Relaxed structures from a DFT study of the fcc Cu(111) / about 10 Å of melt-quenched W5Si3 / fcc Cu(111) junction

They can include metastable forms and reference structures, such as a clean host or a free molecule. Learned potentials proposed many of the starting structures, and made any amorphous part.

One of the parted halves (Cu70), relaxed in r2SCAN with the first 28 atoms held:
70
Lattice="8.7585 0 0 2.1896 8.8493 0 0 0 43" pbc="T T F"
Cu 2.92 0 6.5
Cu 7.299 0 6.5
Cu 0.73 1.264 6.5
Cu 5.109 1.264 6.5
Cu 2.92 2.528 6.5
Cu 7.299 2.528 6.5
Cu 5.109 3.793 6.5
Cu 9.488 3.793 6.5
Cu 2.92 5.057 6.5
Cu 7.299 5.057 6.5
Cu 5.109 6.321 6.5
Cu 9.488 6.321 6.5
Cu 2.92 7.585 6.5
Cu 7.299 7.585 6.5
Cu 1.46 0 8.564
Cu 5.839 0 8.564
Cu 3.649 1.264 8.564
Cu 8.029 1.264 8.564
Cu 1.46 2.528 8.564
Cu 5.839 2.528 8.564
Cu 3.649 3.793 8.564
Cu 8.029 3.793 8.564
Cu 1.46 5.057 8.564
Cu 5.839 5.057 8.564
Cu 3.649 6.321 8.564
Cu 8.029 6.321 8.564
Cu 5.839 7.585 8.564
Cu 10.218 7.585 8.564
Cu 4.378 0.004 10.623
Cu 8.757 0.004 10.623
Cu 2.188 1.269 10.623
Cu 6.567 1.269 10.623
Cu 4.378 2.533 10.623
Cu 8.757 2.533 10.623
Cu 2.188 3.797 10.623
Cu 6.567 3.797 10.623
Cu 4.378 5.061 10.623
Cu 8.757 5.061 10.623
Cu 2.188 6.325 10.623
Cu 6.567 6.325 10.623
Cu 4.378 7.589 10.622
Cu 8.757 7.59 10.623
Cu 2.916 0.009 12.682
Cu 7.296 0.009 12.683
Cu 0.726 1.273 12.682
Cu 5.106 1.273 12.682
Cu 2.916 2.537 12.682
Cu 7.295 2.537 12.683
Cu 5.106 3.801 12.682
Cu 9.485 3.801 12.682
Cu 2.916 5.065 12.682
Cu 7.296 5.065 12.682
Cu 5.106 6.329 12.682
Cu 9.485 6.33 12.682
Cu 2.916 7.594 12.682
Cu 7.296 7.594 12.682
Cu 1.459 0.016 14.723
Cu 5.838 0.017 14.725
Cu 3.648 1.281 14.724
Cu 8.028 1.281 14.726
Cu 1.459 2.545 14.725
Cu 5.838 2.545 14.725
Cu 3.648 3.809 14.724
Cu 8.028 3.809 14.726
Cu 1.459 5.073 14.724
Cu 5.838 5.073 14.725
Cu 3.648 6.337 14.723
Cu 8.028 6.337 14.725
Cu 5.838 7.601 14.724
Cu 10.217 7.602 14.724

One of the parted halves (Cu70Si21W35), relaxed in r2SCAN with the first 28 atoms held:
126
Lattice="8.7585 0 0 2.1896 8.8493 0 0 0 43" pbc="T T F"
Cu 3.981 0.91 33.968
Cu 8.36 0.91 33.968
Cu 1.792 2.175 33.968
Cu 6.171 2.175 33.968
Cu 3.981 3.439 33.968
Cu 8.36 3.439 33.968
Cu 1.792 4.703 33.968
Cu 6.171 4.703 33.968
Cu 3.981 5.967 33.968
Cu 8.36 5.967 33.968
Cu 1.792 7.231 33.968
Cu 6.171 7.231 33.968
Cu 3.981 8.496 33.968
Cu 8.36 8.496 33.968
Cu 2.521 0.91 36.032
Cu 6.901 0.91 36.032
Cu 4.711 2.175 36.032
Cu 9.09 2.175 36.032
Cu 2.521 3.439 36.032
Cu 6.901 3.439 36.032
Cu 4.711 4.703 36.032
Cu 9.09 4.703 36.032
Cu 2.521 5.967 36.032
Cu 6.901 5.967 36.032
Cu 4.711 7.231 36.032
Cu 9.09 7.231 36.032
Cu 2.521 8.496 36.032
Cu 6.901 8.496 36.032
Si 7.895 2.52 15.723
Si 5.114 0.962 16.48
W 7.509 0.302 16.819
Si 1.861 4.161 16.845
W 8.141 4.754 16.992
W 5.921 3.213 17.215
Si 5.728 5.628 17.264
W 7.367 7.435 17.361
W 0.875 1.875 17.472
Si 3.087 0.135 17.556
W 9.939 6.508 17.607
W 3.561 2.553 18.007
Si 2.959 8.185 18.043
W 3.48 5.214 18.446
Si 7.702 3.503 18.972
Si 8.836 8.518 19.033
Si 5.862 1.94 19.316
W 4.989 7.084 19.262
W 1.313 4.015 19.473
Si 2.115 1.368 19.681
W 7.921 6.197 19.686
W 8.437 1.267 19.769
W 5.609 4.498 19.919
W 4.325 0.145 20.034
W 1.798 7.122 20.23
W 3.756 2.944 20.71
W 7.793 3.881 21.439
W 3.845 8.379 21.354
Si 8.358 7.963 21.542
W 3.537 5.518 21.596
Si 9.726 5.306 21.664
W 6.001 1.834 21.915
W 1.27 2.408 21.903
W 6.234 6.608 21.878
Si 8.15 0.463 22.149
W 3.62 0.692 22.722
Si 5.524 4.263 22.748
Si 3.322 3.177 23.153
W 1.891 7.105 23.334
Si 7.813 5.555 23.549
Si 4.51 7.335 23.577
Si 7.894 2.41 23.68
W 1.052 4.113 23.992
W 7.756 8.131 23.982
W 1.174 0.755 24.072
W 5.596 1.871 24.594
W 3.507 5.208 24.609
W 6.061 6.092 25.257
W 7.68 0.398 25.492
W 3.12 2.427 25.532
W 9.263 6.553 25.455
W 5.686 8.716 25.522
W 7.562 3.985 25.68
Si 3.106 7.551 25.691
Si 0.643 2.315 26.016
Si 5.082 3.895 26.071
Cu 1.683 4.55 26.749
Cu 3.969 5.997 27.36
Cu 6.187 2.17 27.452
Cu 8.314 8.48 27.543
Cu 6.189 7.258 27.711
Cu 10.504 7.283 27.661
Cu 3.996 8.516 27.745
Cu 4.007 0.992 27.781
Cu 8.365 5.884 27.764
Cu 8.359 0.965 27.889
Cu 3.832 3.562 27.943
Cu 6.18 4.76 27.903
Cu 1.853 2.174 27.957
Cu 8.429 3.422 27.985
Cu 2.531 5.935 29.629
Cu 6.844 0.924 29.785
Cu 4.707 2.206 29.841
Cu 4.708 7.196 29.76
Cu 9.103 7.247 29.766
Cu 2.536 8.474 29.835
Cu 6.909 8.5 29.784
Cu 2.54 0.877 29.893
Cu 6.883 3.427 29.87
Cu 2.482 3.455 29.944
Cu 4.701 4.745 29.882
Cu 9.104 4.722 29.892
Cu 6.925 6 29.879
Cu 9.098 2.143 29.969
Cu 1.068 0.88 31.949
Cu 5.43 0.904 31.892
Cu 3.247 2.161 31.931
Cu 7.605 2.158 31.927
Cu 5.431 3.442 31.92
Cu 3.242 4.719 31.912
Cu 7.628 4.702 31.923
Cu 5.451 5.973 31.918
Cu 9.842 5.983 31.873
Cu 3.26 7.211 31.868
Cu 7.654 7.243 31.901
Cu 5.45 8.462 31.893
Cu 9.818 8.5 31.875
Cu 1.047 3.443 31.96
